Relaxed structures from a DFT study of these cases:
- a 2-atom Ni cluster on θ-TaN(0001), with a full layer of NH in the places of the next N
- a single Ni adatom on θ-TaN(0001), with a full layer of NH in the places of the next N
- a 3-atom Ni cluster on θ-TaN(0001), with a full layer of NH in the places of the next N
- a 4-atom Ni cluster on θ-TaN(0001), with a full layer of NH in the places of the next N
- a 5-atom Ni cluster on θ-TaN(0001), with a full layer of NH in the places of the next N
- a 6-atom Ni cluster on θ-TaN(0001), with a full layer of NH in the places of the next N

They can include metastable forms and reference structures, such as a clean host or a free molecule. Learned potentials proposed many of the starting structures, and made any amorphous part.

A slab (H12N48Ni2Ta48, net moment 3.7 μB), relaxed in PBEsol with the first 36 atoms held:
110
Lattice="10.1499 0 0 -5.0749 8.79 0 0 0 29.4" pbc="T T F"
Ta 0 0 2
Ta 5.075 0 2
Ta 2.537 1.465 2
Ta 7.612 1.465 2
Ta 0 2.93 2
Ta 5.075 2.93 2
Ta -2.538 4.395 2
Ta 2.537 4.395 2
Ta 0 5.86 2
Ta 5.075 5.86 2
Ta -2.538 7.325 2
Ta 2.537 7.325 2
N 3.383 0 3.44
N 8.458 0 3.44
N 0.846 1.465 3.44
N 5.921 1.465 3.44
N -1.692 2.93 3.44
N 3.383 2.93 3.44
N 0.846 4.395 3.44
N 5.921 4.395 3.44
N -1.692 5.86 3.44
N 3.383 5.86 3.44
N -4.229 7.325 3.44
N 0.846 7.325 3.44
Ta 0 0 4.88
Ta 5.075 0 4.88
Ta 2.537 1.465 4.88
Ta 7.612 1.465 4.88
Ta 0 2.93 4.88
Ta 5.075 2.93 4.88
Ta -2.538 4.395 4.88
Ta 2.537 4.395 4.88
Ta 0 5.86 4.88
Ta 5.075 5.86 4.88
Ta -2.538 7.325 4.88
Ta 2.537 7.325 4.88
N 3.384 0.001 6.311
N 8.459 0 6.308
N 0.849 1.465 6.311
N 5.92 1.465 6.311
N -1.69 2.93 6.308
N 3.384 2.929 6.311
N 0.845 4.396 6.308
N 5.919 4.392 6.311
N -1.693 5.859 6.308
N 3.382 5.861 6.308
N 0.844 7.328 6.311
N 5.92 7.324 6.308
Ta 5.073 0.004 7.763
Ta 2.542 1.465 7.763
Ta 7.612 1.465 7.756
Ta 0.003 2.931 7.757
Ta 5.073 2.926 7.763
Ta 2.537 4.395 7.756
Ta 7.611 4.391 7.757
Ta -0.003 5.862 7.757
Ta 5.072 5.857 7.757
Ta -2.538 7.325 7.756
Ta 2.536 7.329 7.757
Ta -5.072 8.789 7.757
N 8.466 0.003 9.156
N 0.858 1.465 9.165
N 5.925 1.465 9.164
N -1.684 2.927 9.156
N 3.381 2.934 9.163
N 0.844 4.404 9.156
N 5.915 4.385 9.164
N -1.699 5.855 9.156
N 3.376 5.865 9.156
N 0.84 7.335 9.165
N 5.919 7.316 9.156
N -1.694 8.786 9.163
Ta 0.011 0.001 10.613
Ta 2.53 1.465 10.634
Ta 7.637 1.465 10.599
Ta 0.011 2.93 10.614
Ta 5.078 2.937 10.634
Ta 2.525 4.417 10.599
Ta 7.606 4.386 10.613
Ta -0.005 5.87 10.613
Ta 5.069 5.85 10.613
Ta -2.55 7.304 10.599
Ta 2.532 7.335 10.614
Ta 0.004 8.784 10.634
N 8.466 0.001 11.841
N -1.684 2.929 11.841
N 0.842 4.402 11.841
N -1.696 5.854 11.841
N 3.379 5.867 11.841
N 5.917 7.318 11.841
N 0.839 1.465 11.855
N 5.962 1.465 11.903
N 3.363 2.966 11.903
N 5.924 4.401 11.855
N 0.849 7.32 11.855
N -1.712 8.755 11.903
H 6.415 1.466 12.83
H 3.136 3.359 12.829
H -1.94 8.36 12.828
H 0.864 1.464 12.876
Ni 4.229 1.465 12.865
H -1.661 2.931 12.861
H 0.826 4.419 12.861
H 5.91 4.376 12.876
H -1.706 5.829 12.861
H 3.369 5.887 12.861
H 0.835 7.34 12.876
H 5.901 7.298 12.86
H 3.413 8.785 12.861
Ni 4.229 1.463 14.989

A slab (H12N48Ni2Ta48), relaxed in PBEsol with the first 36 atoms held:
110
Lattice="10.1499 0 0 -5.0749 8.79 0 0 0 29.4" pbc="T T F"
Ta 0 0 2
Ta 5.075 0 2
Ta 2.537 1.465 2
Ta 7.612 1.465 2
Ta 0 2.93 2
Ta 5.075 2.93 2
Ta -2.538 4.395 2
Ta 2.537 4.395 2
Ta 0 5.86 2
Ta 5.075 5.86 2
Ta -2.538 7.325 2
Ta 2.537 7.325 2
N 3.383 0 3.44
N 8.458 0 3.44
N 0.846 1.465 3.44
N 5.921 1.465 3.44
N -1.692 2.93 3.44
N 3.383 2.93 3.44
N 0.846 4.395 3.44
N 5.921 4.395 3.44
N -1.692 5.86 3.44
N 3.383 5.86 3.44
N -4.229 7.325 3.44
N 0.846 7.325 3.44
Ta 0 0 4.88
Ta 5.075 0 4.88
Ta 2.537 1.465 4.88
Ta 7.612 1.465 4.88
Ta 0 2.93 4.88
Ta 5.075 2.93 4.88
Ta -2.538 4.395 4.88
Ta 2.537 4.395 4.88
Ta 0 5.86 4.88
Ta 5.075 5.86 4.88
Ta -2.538 7.325 4.88
Ta 2.537 7.325 4.88
N 8.456 0.003 6.314
N 0.844 1.464 6.31
N 5.925 1.464 6.31
N 3.384 2.93 6.305
N 8.457 2.93 6.314
N 0.844 4.396 6.31
N 5.925 4.396 6.31
N -1.694 5.857 6.314
N 3.381 5.863 6.305
N -4.23 7.328 6.31
N 0.845 7.322 6.31
N -1.693 8.787 6.305
Ta 2.538 1.462 7.747
Ta 5.078 2.93 7.75
Ta 2.538 4.399 7.747
Ta 10.144 0.002 7.763
Ta 7.614 1.469 7.772
Ta -0.005 2.93 7.756
Ta -2.535 4.391 7.772
Ta -0.005 5.858 7.763
Ta 5.074 5.864 7.752
Ta -2.54 7.321 7.758
Ta 2.534 7.33 7.758
Ta -0.001 8.786 7.752
N 3.39 2.93 9.144
N 8.448 0.014 9.181
N 0.854 1.458 9.154
N 5.916 1.462 9.158
N -1.687 2.93 9.191
N 0.854 4.403 9.155
N 5.916 4.398 9.158
N -1.702 5.846 9.181
N 3.375 5.866 9.152
N -4.23 7.339 9.162
N 0.845 7.311 9.162
N -1.7 8.784 9.151
Ta 0.004 0 10.645
Ta 2.555 1.464 10.593
Ta 0.119 2.93 10.583
Ta 5.061 2.93 10.598
Ta 2.555 4.396 10.593
Ta 0.004 5.86 10.646
Ta 5.063 5.882 10.6
Ta -2.547 7.313 10.612
Ta 2.528 7.338 10.613
Ta -0.012 8.768 10.6
Ta 7.552 1.483 10.662
Ta 7.552 4.378 10.662
N 5.842 1.432 11.84
N 3.385 2.93 11.84
N 5.841 4.429 11.84
N 3.376 5.871 11.839
N -1.699 8.78 11.839
N 0.894 1.42 11.946
N 0.894 4.44 11.946
N -4.224 7.318 11.858
N 0.851 7.333 11.858
N 8.479 0.021 11.962
N -1.671 5.84 11.963
Ni -0.903 1.778 12.548
N 7.869 2.931 12.456
Ni -0.903 4.085 12.549
H 1.433 1.405 12.818
H 1.433 4.455 12.818
H 3.407 0.009 12.86
H 5.795 1.383 12.859
H 3.438 2.93 12.86
H 5.796 4.477 12.859
H 3.406 5.851 12.86
H -1.847 6.245 12.889
H 0.837 7.326 12.879
H 5.912 7.326 12.879
H 3.23 8.407 12.89
H 7.083 2.929 13.115

A slab (H12N48Ni2Ta48, net moment 6.9 μB), relaxed in r2SCAN+rVV10 with the first 36 atoms held:
110
Lattice="10.1499 0 0 -5.0749 8.79 0 0 0 29.4" pbc="T T F"
Ta 0 0 2
Ta 5.075 0 2
Ta 2.537 1.465 2
Ta 7.612 1.465 2
Ta 0 2.93 2
Ta 5.075 2.93 2
Ta -2.538 4.395 2
Ta 2.537 4.395 2
Ta 0 5.86 2
Ta 5.075 5.86 2
Ta -2.538 7.325 2
Ta 2.537 7.325 2
N 3.383 0 3.44
N 8.458 0 3.44
N 0.846 1.465 3.44
N 5.921 1.465 3.44
N -1.692 2.93 3.44
N 3.383 2.93 3.44
N 0.846 4.395 3.44
N 5.921 4.395 3.44
N -1.692 5.86 3.44
N 3.383 5.86 3.44
N -4.229 7.325 3.44
N 0.846 7.325 3.44
Ta 0 0 4.88
Ta 5.075 0 4.88
Ta 2.537 1.465 4.88
Ta 7.612 1.465 4.88
Ta 0 2.93 4.88
Ta 5.075 2.93 4.88
Ta -2.538 4.395 4.88
Ta 2.537 4.395 4.88
Ta 0 5.86 4.88
Ta 5.075 5.86 4.88
Ta -2.538 7.325 4.88
Ta 2.537 7.325 4.88
N 3.384 -0.001 6.314
N 8.459 0.001 6.314
N 0.846 1.464 6.315
N 5.921 1.465 6.315
N -1.692 2.93 6.314
N 3.383 2.93 6.314
N 0.845 4.394 6.315
N 5.92 4.396 6.315
N -1.692 5.861 6.314
N 3.383 5.86 6.314
N -4.23 7.326 6.316
N 0.845 7.324 6.314
Ta 0 0.002 7.772
Ta 5.078 -0.001 7.769
Ta 2.54 1.464 7.768
Ta 7.615 1.465 7.766
Ta -0.002 2.927 7.77
Ta 5.076 2.931 7.769
Ta 2.535 4.392 7.769
Ta 7.609 4.397 7.769
Ta -0.003 5.857 7.77
Ta 5.072 5.864 7.77
Ta -2.538 7.327 7.77
Ta 2.537 7.325 7.766
N 3.393 0.006 9.178
N 8.461 0.006 9.185
N 0.849 1.459 9.184
N 5.936 1.464 9.183
N 3.387 2.924 9.175
N 8.453 2.923 9.182
N 0.838 4.383 9.18
N 5.915 4.403 9.177
N -1.697 5.86 9.176
N 3.372 5.862 9.177
N -4.238 7.34 9.19
N 0.85 7.319 9.179
Ta 2.559 1.454 10.633
Ta 7.607 1.464 10.64
Ta -0.001 2.914 10.645
Ta 5.08 2.934 10.639
Ta 2.53 4.383 10.639
Ta 7.59 4.402 10.637
Ta -0.005 5.85 10.643
Ta 5.06 5.873 10.646
Ta -2.536 7.333 10.64
Ta 2.529 7.315 10.624
Ta 0.017 8.788 10.643
Ta -5.057 8.789 10.663
N 3.385 2.932 11.884
N 0.846 4.401 11.879
N 5.908 4.404 11.873
N -1.691 5.862 11.875
N 3.374 5.855 11.88
N -4.211 7.31 11.901
N 0.846 7.32 11.879
N -1.681 8.785 11.88
N 0.823 1.51 12.009
N 5.911 1.483 11.952
N -1.692 2.989 11.96
N 8.473 0.029 12.066
H 3.016 8.037 12.625
H 1.546 1.817 12.669
H -1.318 3.426 12.802
H 5.526 1.423 12.895
H 3.444 2.979 12.895
H 0.876 4.405 12.892
H 5.933 4.388 12.885
H 3.369 5.793 12.892
H -1.707 5.882 12.887
H -4.159 7.213 12.91
H 0.809 7.287 12.891
H -1.699 8.753 12.892
Ni 7.747 1.551 13.206
Ni -0.302 0.668 13.357

A slab (H12N48Ni2Ta48, net moment 2.3 μB), relaxed in RPBE with the first 36 atoms held:
110
Lattice="10.1499 0 0 -5.0749 8.79 0 0 0 29.4" pbc="T T F"
Ta 0 0 2
Ta 5.075 0 2
Ta 2.537 1.465 2
Ta 7.612 1.465 2
Ta 0 2.93 2
Ta 5.075 2.93 2
Ta -2.538 4.395 2
Ta 2.537 4.395 2
Ta 0 5.86 2
Ta 5.075 5.86 2
Ta -2.538 7.325 2
Ta 2.537 7.325 2
N 3.383 0 3.44
N 8.458 0 3.44
N 0.846 1.465 3.44
N 5.921 1.465 3.44
N -1.692 2.93 3.44
N 3.383 2.93 3.44
N 0.846 4.395 3.44
N 5.921 4.395 3.44
N -1.692 5.86 3.44
N 3.383 5.86 3.44
N -4.229 7.325 3.44
N 0.846 7.325 3.44
Ta 0 0 4.88
Ta 5.075 0 4.88
Ta 2.537 1.465 4.88
Ta 7.612 1.465 4.88
Ta 0 2.93 4.88
Ta 5.075 2.93 4.88
Ta -2.538 4.395 4.88
Ta 2.537 4.395 4.88
Ta 0 5.86 4.88
Ta 5.075 5.86 4.88
Ta -2.538 7.325 4.88
Ta 2.537 7.325 4.88
N 3.384 -0.001 6.336
N 8.459 0.001 6.337
N 0.845 1.464 6.338
N 5.923 1.465 6.337
N 3.383 2.93 6.334
N 8.458 2.929 6.338
N 0.844 4.393 6.336
N 5.92 4.396 6.336
N -1.692 5.86 6.335
N 3.383 5.86 6.336
N -4.23 7.327 6.338
N 0.846 7.324 6.336
Ta -0.001 0.003 7.818
Ta 5.079 0 7.811
Ta 2.539 1.464 7.811
Ta 7.615 1.465 7.814
Ta -0.002 2.926 7.816
Ta 5.076 2.931 7.812
Ta 2.535 4.393 7.811
Ta 7.61 4.396 7.813
Ta -0.001 5.857 7.812
Ta 5.072 5.864 7.813
Ta -2.538 7.326 7.812
Ta 2.538 7.326 7.811
N 3.394 0.004 9.239
N 0.85 1.458 9.25
N 5.936 1.464 9.248
N 3.386 2.925 9.237
N 8.451 2.923 9.25
N 0.838 4.383 9.242
N 5.913 4.403 9.239
N -1.695 5.861 9.238
N 3.373 5.86 9.24
N 0.851 7.32 9.241
N 8.462 0.007 9.255
N 5.912 7.339 9.254
Ta 2.557 1.452 10.717
Ta 7.608 1.465 10.746
Ta -0.007 2.914 10.739
Ta 5.081 2.937 10.721
Ta 2.528 4.383 10.723
Ta 7.592 4.403 10.724
Ta -0.004 5.852 10.724
Ta 5.058 5.873 10.728
Ta -2.534 7.334 10.721
Ta 2.53 7.313 10.72
Ta 0.017 8.784 10.726
Ta 0.018 0 10.761
N 5.898 1.482 12.047
N 3.388 2.932 11.987
N 0.845 4.4 11.986
N 5.907 4.409 11.979
N 3.373 5.848 11.991
N -1.693 5.865 11.98
N -4.204 7.304 12.005
N 0.843 7.314 11.987
N -1.676 8.787 11.984
N 0.853 1.523 12.123
N -1.692 3.005 12.06
N 3.38 8.78 12.236
H 3 7.953 12.745
H 1.521 1.867 12.827
H 5.554 1.426 13.013
H 3.446 2.973 13.004
H -1.391 3.362 12.976
H 0.862 4.414 13.004
H 5.924 4.396 12.998
H 3.372 5.775 13.007
H -1.702 5.881 12.998
H 5.995 7.195 13.018
H 0.802 7.292 13.005
H -1.693 8.758 13.002
Ni 7.741 1.476 13.329
Ni -0.289 0.595 13.428

A slab (H12N48Ni2Ta48, net moment 9.6 μB), relaxed in r2SCAN+rVV10 with the first 36 atoms held:
110
Lattice="10.1499 0 0 -5.0749 8.79 0 0 0 29.4" pbc="T T F"
Ta 0 0 2
Ta 5.075 0 2
Ta 2.537 1.465 2
Ta 7.612 1.465 2
Ta 0 2.93 2
Ta 5.075 2.93 2
Ta -2.538 4.395 2
Ta 2.537 4.395 2
Ta 0 5.86 2
Ta 5.075 5.86 2
Ta -2.538 7.325 2
Ta 2.537 7.325 2
N 3.383 0 3.44
N 8.458 0 3.44
N 0.846 1.465 3.44
N 5.921 1.465 3.44
N -1.692 2.93 3.44
N 3.383 2.93 3.44
N 0.846 4.395 3.44
N 5.921 4.395 3.44
N -1.692 5.86 3.44
N 3.383 5.86 3.44
N -4.229 7.325 3.44
N 0.846 7.325 3.44
Ta 0 0 4.88
Ta 5.075 0 4.88
Ta 2.537 1.465 4.88
Ta 7.612 1.465 4.88
Ta 0 2.93 4.88
Ta 5.075 2.93 4.88
Ta -2.538 4.395 4.88
Ta 2.537 4.395 4.88
Ta 0 5.86 4.88
Ta 5.075 5.86 4.88
Ta -2.538 7.325 4.88
Ta 2.537 7.325 4.88
N 3.383 0 6.316
N 8.459 0 6.314
N 0.848 1.465 6.318
N 5.92 1.465 6.316
N -1.691 2.931 6.315
N 3.383 2.93 6.317
N 0.845 4.396 6.314
N 5.92 4.393 6.318
N -1.692 5.859 6.314
N 3.383 5.861 6.314
N 0.844 7.327 6.317
N 5.919 7.324 6.315
Ta 0.003 -0.001 7.769
Ta 5.073 0.004 7.773
Ta 2.542 1.465 7.774
Ta 7.612 1.465 7.767
Ta 0.003 2.93 7.769
Ta 5.072 2.925 7.774
Ta 2.537 4.395 7.766
Ta 7.611 4.392 7.769
Ta -0.002 5.863 7.767
Ta 5.073 5.857 7.769
Ta -2.538 7.325 7.766
Ta 2.536 7.328 7.767
N 8.462 0.008 9.172
N 0.857 1.465 9.181
N 5.927 1.465 9.18
N -1.687 2.922 9.175
N 3.382 2.933 9.178
N 0.848 4.401 9.173
N 5.915 4.385 9.181
N -1.701 5.861 9.172
N 3.377 5.861 9.173
N -4.225 7.317 9.175
N 0.841 7.333 9.178
N -1.695 8.785 9.18
Ta 0.019 0.013 10.638
Ta 7.632 1.459 10.625
Ta 0.016 2.916 10.637
Ta 2.526 4.414 10.621
Ta 7.591 4.385 10.638
Ta 5.079 5.839 10.638
Ta 0.004 5.883 10.636
Ta -2.542 7.305 10.625
Ta 2.516 7.333 10.636
Ta 2.535 1.462 10.66
Ta 5.079 2.93 10.66
Ta 0.004 8.783 10.654
N 0.837 1.464 11.881
N 5.941 1.469 11.94
N -1.682 2.939 11.866
N 3.353 2.982 11.937
N 0.831 4.401 11.862
N 5.926 4.402 11.881
N -1.689 5.842 11.863
N 3.385 5.876 11.862
N 0.848 7.32 11.879
N 5.907 7.321 11.866
N -1.705 8.775 11.94
N 3.397 8.779 11.863
H 6.447 1.497 12.826
H 3.12 3.388 12.845
H -1.982 8.351 12.825
H 0.844 1.464 12.893
Ni 4.209 1.501 12.947
H -1.651 2.961 12.878
H 0.807 4.413 12.874
H 5.922 4.396 12.893
H -1.687 5.815 12.876
H 3.386 5.902 12.875
H 0.843 7.329 12.891
H 5.873 7.305 12.878
H 3.419 8.763 12.875
Ni 4.263 1.4 15.09

A slab (H12N48Ni2Ta48, net moment 3.8 μB), relaxed in RPBE with the first 36 atoms held:
110
Lattice="10.1499 0 0 -5.0749 8.79 0 0 0 29.4" pbc="T T F"
Ta 0 0 2
Ta 5.075 0 2
Ta 2.537 1.465 2
Ta 7.612 1.465 2
Ta 0 2.93 2
Ta 5.075 2.93 2
Ta -2.538 4.395 2
Ta 2.537 4.395 2
Ta 0 5.86 2
Ta 5.075 5.86 2
Ta -2.538 7.325 2
Ta 2.537 7.325 2
N 3.383 0 3.44
N 8.458 0 3.44
N 0.846 1.465 3.44
N 5.921 1.465 3.44
N -1.692 2.93 3.44
N 3.383 2.93 3.44
N 0.846 4.395 3.44
N 5.921 4.395 3.44
N -1.692 5.86 3.44
N 3.383 5.86 3.44
N -4.229 7.325 3.44
N 0.846 7.325 3.44
Ta 0 0 4.88
Ta 5.075 0 4.88
Ta 2.537 1.465 4.88
Ta 7.612 1.465 4.88
Ta 0 2.93 4.88
Ta 5.075 2.93 4.88
Ta -2.538 4.395 4.88
Ta 2.537 4.395 4.88
Ta 0 5.86 4.88
Ta 5.075 5.86 4.88
Ta -2.538 7.325 4.88
Ta 2.537 7.325 4.88
N 3.384 0.001 6.338
N 8.459 0 6.335
N 0.848 1.465 6.338
N 5.92 1.465 6.338
N -1.691 2.93 6.335
N 3.384 2.929 6.338
N 0.845 4.396 6.335
N 5.919 4.393 6.338
N -1.692 5.859 6.335
N 3.382 5.861 6.335
N 0.844 7.328 6.338
N 5.92 7.324 6.335
Ta 0.003 -0.001 7.812
Ta 5.073 0.004 7.82
Ta 2.541 1.465 7.82
Ta 7.612 1.465 7.811
Ta 0.003 2.931 7.812
Ta 5.073 2.926 7.82
Ta 2.537 4.395 7.811
Ta 7.611 4.392 7.812
Ta -0.002 5.863 7.812
Ta 5.073 5.857 7.812
Ta -2.538 7.325 7.811
Ta 2.536 7.328 7.812
N 8.466 0.003 9.237
N 0.859 1.465 9.247
N 5.924 1.465 9.247
N -1.684 2.927 9.237
N 3.381 2.933 9.247
N 0.844 4.403 9.237
N 5.914 4.384 9.247
N -1.698 5.855 9.237
N 3.377 5.865 9.237
N 0.839 7.336 9.247
N 5.919 7.317 9.237
N -1.694 8.787 9.247
Ta 0.011 0 10.724
Ta 7.635 1.465 10.708
Ta 0.011 2.93 10.724
Ta 2.526 4.415 10.708
Ta 7.606 4.385 10.724
Ta -0.006 5.87 10.724
Ta 5.069 5.85 10.724
Ta -2.549 7.305 10.708
Ta 2.531 7.335 10.724
Ta 2.535 1.465 10.753
Ta 5.076 2.932 10.753
Ta 0.001 8.788 10.753
N 8.465 0 11.977
N 0.835 1.465 11.993
N 5.957 1.465 12.047
N -1.685 2.93 11.977
N 3.365 2.961 12.047
N 0.842 4.401 11.977
N 5.926 4.404 11.993
N -1.695 5.854 11.977
N 3.38 5.866 11.977
N 0.851 7.315 11.993
N 5.917 7.319 11.977
N -1.71 8.759 12.047
H 0.842 1.465 13.011
H 6.428 1.465 12.958
H -1.662 2.934 12.994
H 3.129 3.369 12.958
H 0.827 4.419 12.994
H 5.922 4.398 13.011
H -1.703 5.832 12.994
H 3.372 5.888 12.994
H 0.847 7.322 13.011
H 5.902 7.301 12.994
H -1.946 8.351 12.958
H 3.413 8.786 12.994
Ni 4.229 1.465 13.16
Ni 4.229 1.465 15.343

A slab (H12N48Ni3Ta48), relaxed in PBEsol with the first 36 atoms held:
111
Lattice="10.1499 0 0 -5.0749 8.79 0 0 0 29.4" pbc="T T F"
Ta 0 0 2
Ta 5.075 0 2
Ta 2.537 1.465 2
Ta 7.612 1.465 2
Ta 0 2.93 2
Ta 5.075 2.93 2
Ta -2.538 4.395 2
Ta 2.537 4.395 2
Ta 0 5.86 2
Ta 5.075 5.86 2
Ta -2.538 7.325 2
Ta 2.537 7.325 2
N 3.383 0 3.44
N 8.458 0 3.44
N 0.846 1.465 3.44
N 5.921 1.465 3.44
N -1.692 2.93 3.44
N 3.383 2.93 3.44
N 0.846 4.395 3.44
N 5.921 4.395 3.44
N -1.692 5.86 3.44
N 3.383 5.86 3.44
N -4.229 7.325 3.44
N 0.846 7.325 3.44
Ta 0 0 4.88
Ta 5.075 0 4.88
Ta 2.537 1.465 4.88
Ta 7.612 1.465 4.88
Ta 0 2.93 4.88
Ta 5.075 2.93 4.88
Ta -2.538 4.395 4.88
Ta 2.537 4.395 4.88
Ta 0 5.86 4.88
Ta 5.075 5.86 4.88
Ta -2.538 7.325 4.88
Ta 2.537 7.325 4.88
N 8.457 0.001 6.313
N 0.846 1.461 6.303
N 5.918 1.468 6.318
N 3.391 2.93 6.311
N 8.454 2.929 6.31
N 0.847 4.398 6.303
N 5.917 4.393 6.316
N -1.693 5.86 6.31
N 3.386 5.864 6.313
N 0.845 7.33 6.311
N 5.919 7.321 6.312
N -1.69 8.787 6.313
Ta 2.539 1.463 7.747
Ta 0.004 2.929 7.737
Ta 2.54 4.397 7.746
Ta 0 5.866 7.747
Ta 5.075 0.006 7.768
Ta 7.605 1.466 7.763
Ta 5.079 2.931 7.783
Ta 7.605 4.395 7.755
Ta 5.076 5.855 7.77
Ta -2.542 7.322 7.759
Ta 2.535 7.33 7.759
Ta 5.073 8.785 7.752
N 0.847 1.46 9.141
N -1.679 2.93 9.142
N 0.846 4.397 9.137
N 8.461 0.011 9.165
N 5.918 1.47 9.209
N 3.373 2.931 9.16
N 5.925 4.394 9.201
N -1.687 5.857 9.154
N 3.378 5.871 9.161
N 0.836 7.337 9.173
N 5.913 7.31 9.177
N -1.695 8.778 9.158
Ta 2.524 1.445 10.593
Ta 7.699 1.479 10.63
Ta 0.027 2.927 10.575
Ta -2.439 4.385 10.597
Ta 2.519 4.411 10.59
Ta 0.003 5.861 10.587
Ta -2.536 7.315 10.641
Ta 2.536 7.335 10.636
Ta -0.045 8.789 10.643
Ta 5.08 8.777 10.596
Ta 4.996 2.94 10.693
Ta 5.021 5.847 10.658
N 0.84 1.454 11.83
N 3.258 2.926 11.831
N 0.837 4.399 11.829
N -1.637 2.907 11.921
N 3.323 5.878 11.856
N -4.22 7.335 11.94
N 0.848 7.29 11.924
N -1.724 8.783 11.861
N 3.431 8.765 11.949
N -1.642 5.895 11.952
N 5.55 1.663 12.352
Ni 6.666 0.273 12.53
N 5.366 4.354 12.458
Ni 6.709 5.538 12.543
Ni 6.71 3.147 12.621
H -1.068 2.911 12.773
H 3.152 2.917 12.847
H 0.886 1.478 12.851
H 0.884 4.381 12.85
H -1.158 5.881 12.856
H 3.296 5.924 12.875
H 0.748 6.955 12.891
H -4.319 7.668 12.906
H -1.731 8.749 12.881
H 3.878 8.783 12.872
H 4.805 1.685 13.066
H 4.578 4.346 13.117

A slab (H12N48Ni3Ta48, net moment 2.7 μB), relaxed in PBEsol with the first 36 atoms held:
111
Lattice="10.1499 0 0 -5.0749 8.79 0 0 0 29.4" pbc="T T F"
Ta 0 0 2
Ta 5.075 0 2
Ta 2.537 1.465 2
Ta 7.612 1.465 2
Ta 0 2.93 2
Ta 5.075 2.93 2
Ta -2.538 4.395 2
Ta 2.537 4.395 2
Ta 0 5.86 2
Ta 5.075 5.86 2
Ta -2.538 7.325 2
Ta 2.537 7.325 2
N 3.383 0 3.44
N 8.458 0 3.44
N 0.846 1.465 3.44
N 5.921 1.465 3.44
N -1.692 2.93 3.44
N 3.383 2.93 3.44
N 0.846 4.395 3.44
N 5.921 4.395 3.44
N -1.692 5.86 3.44
N 3.383 5.86 3.44
N -4.229 7.325 3.44
N 0.846 7.325 3.44
Ta 0 0 4.88
Ta 5.075 0 4.88
Ta 2.537 1.465 4.88
Ta 7.612 1.465 4.88
Ta 0 2.93 4.88
Ta 5.075 2.93 4.88
Ta -2.538 4.395 4.88
Ta 2.537 4.395 4.88
Ta 0 5.86 4.88
Ta 5.075 5.86 4.88
Ta -2.538 7.325 4.88
Ta 2.537 7.325 4.88
N 8.456 0.004 6.314
N 0.843 1.465 6.311
N 5.926 1.464 6.311
N -1.693 2.93 6.316
N 3.385 2.93 6.305
N 0.843 4.395 6.311
N 5.926 4.396 6.311
N -1.694 5.857 6.314
N 3.382 5.862 6.304
N -4.231 7.328 6.31
N 0.844 7.322 6.309
N -1.693 8.788 6.304
Ta 2.538 1.463 7.747
Ta 2.538 4.397 7.747
Ta 10.144 0.002 7.763
Ta 7.615 1.469 7.774
Ta -0.005 2.93 7.762
Ta 5.079 2.93 7.751
Ta -2.535 4.391 7.774
Ta -0.006 5.858 7.763
Ta 5.074 5.864 7.751
Ta -2.541 7.322 7.756
Ta 2.534 7.328 7.756
Ta -0.001 8.787 7.751
N 3.396 2.93 9.143
N 3.377 5.865 9.147
N -1.698 8.786 9.147
N 8.45 0.005 9.176
N 0.852 1.464 9.153
N 5.918 1.461 9.16
N -1.686 2.93 9.197
N 0.852 4.397 9.153
N 5.918 4.4 9.16
N -1.7 5.856 9.176
N -4.234 7.343 9.16
N 0.84 7.307 9.16
Ta 10.142 0.005 10.648
Ta 2.56 1.463 10.589
Ta 0.119 2.93 10.605
Ta 5.064 2.93 10.602
Ta 2.56 4.399 10.589
Ta -0.008 5.856 10.648
Ta 5.065 5.884 10.597
Ta -2.556 7.324 10.607
Ta 2.519 7.328 10.607
Ta -0.01 8.767 10.597
Ta 7.565 1.465 10.663
Ta 7.565 4.396 10.663
N 5.847 1.424 11.838
N 3.389 2.931 11.83
N 5.847 4.437 11.838
N 3.378 5.869 11.832
N -1.697 8.782 11.832
N 0.918 1.427 11.918
N 0.918 4.434 11.918
N -1.702 5.872 11.941
N 0.843 7.323 11.853
N 5.918 7.328 11.853
N 3.372 8.779 11.941
N 7.875 2.93 12.283
Ni -0.883 1.735 12.627
Ni -0.884 4.126 12.626
H 1.354 1.465 12.85
H 1.354 4.395 12.849
H 3.396 0.012 12.853
H 5.819 1.374 12.857
H 3.421 2.93 12.851
H 5.818 4.487 12.857
H 3.396 5.848 12.853
H -1.865 6.223 12.892
H 0.832 7.306 12.873
H 5.906 7.344 12.873
H 3.211 8.43 12.892
H 7.127 2.93 12.983
Ni -0.429 2.932 14.52
